Relaxed point defects in ScZrN2 (P63/mmc)

Each is one defect in a periodic cell, named by the atoms that it adds and removes. Nearby atoms may have rearranged, and its site needn't be the most stable one. Unless it was free, the lattice is the bulk crystal's, which may come from another functional.

One N vacancy (N35Sc18Zr18, net moment 0.8 μB), relaxed in r2SCAN:
71
Lattice="-9.5314 0 0 4.7657 -8.2545 0 0 0 10.7133" pbc="T T T"
Sc -3.176 -5.503 0.012
Sc 3.176 -5.503 0.012
Sc -4.766 -2.746 0.009
Sc -6.349 -0.003 0.009
Sc -3.182 -0.003 0.009
Sc 0 -0.001 0.012
N -3.178 -7.337 1.294
N 0 -7.336 1.291
N 3.178 -7.337 1.294
N -4.766 -4.587 1.294
N -1.587 -4.585 1.292
N 1.587 -4.585 1.292
N -6.356 -1.835 1.291
N -3.176 -1.835 1.291
N 0 -1.836 1.292
Zr -4.766 -6.42 2.691
Zr -1.585 -6.428 2.675
Zr 1.585 -6.428 2.675
Zr -6.349 -3.661 2.675
Zr -3.182 -3.661 2.675
Zr 0 -3.669 2.677
Zr -7.934 -0.917 2.675
Zr -4.766 -0.917 2.685
Zr -1.597 -0.917 2.675
N -3.185 -7.333 4.078
N 0 -7.336 4.066
N 3.185 -7.333 4.078
N -4.766 -4.595 4.078
N -1.592 -4.588 4.07
N 1.592 -4.588 4.07
N -6.356 -1.835 4.066
N -3.176 -1.835 4.066
N 0 -1.831 4.07
Sc -3.115 -5.467 5.304
Sc 3.115 -5.467 5.304
Sc 0 -0.072 5.304
Sc -1.594 -8.251 5.36
Sc 1.594 -8.251 5.36
Sc 0 -5.505 5.361
Sc -7.941 -2.751 5.361
Sc -4.766 -2.758 5.36
Sc -1.59 -2.751 5.361
N -1.596 -6.42 6.648
N 1.596 -6.42 6.648
N -6.351 -3.676 6.648
N -3.181 -3.676 6.648
N 0 -3.669 6.647
N -7.947 -0.911 6.648
N -4.766 -0.917 6.65
N -1.584 -0.911 6.648
Zr 0 -7.342 8.032
Zr -1.595 -4.589 8.026
Zr 1.595 -4.589 8.026
Zr -6.35 -1.832 8.032
Zr -3.182 -1.832 8.032
Zr 0 -1.827 8.026
Zr -3.146 -7.355 8.078
Zr 3.146 -7.355 8.078
Zr -4.766 -4.55 8.078
N -4.766 -6.42 9.373
N -1.592 -6.422 9.425
N 1.592 -6.422 9.425
N -6.351 -3.671 9.425
N -3.18 -3.671 9.425
N 0 -3.669 9.419
N -7.943 -0.914 9.425
N -4.766 -0.917 9.428
N -1.589 -0.914 9.425
Sc 0 -5.499 10.712
Sc -1.585 -2.754 10.712
Sc 1.585 -2.754 10.712
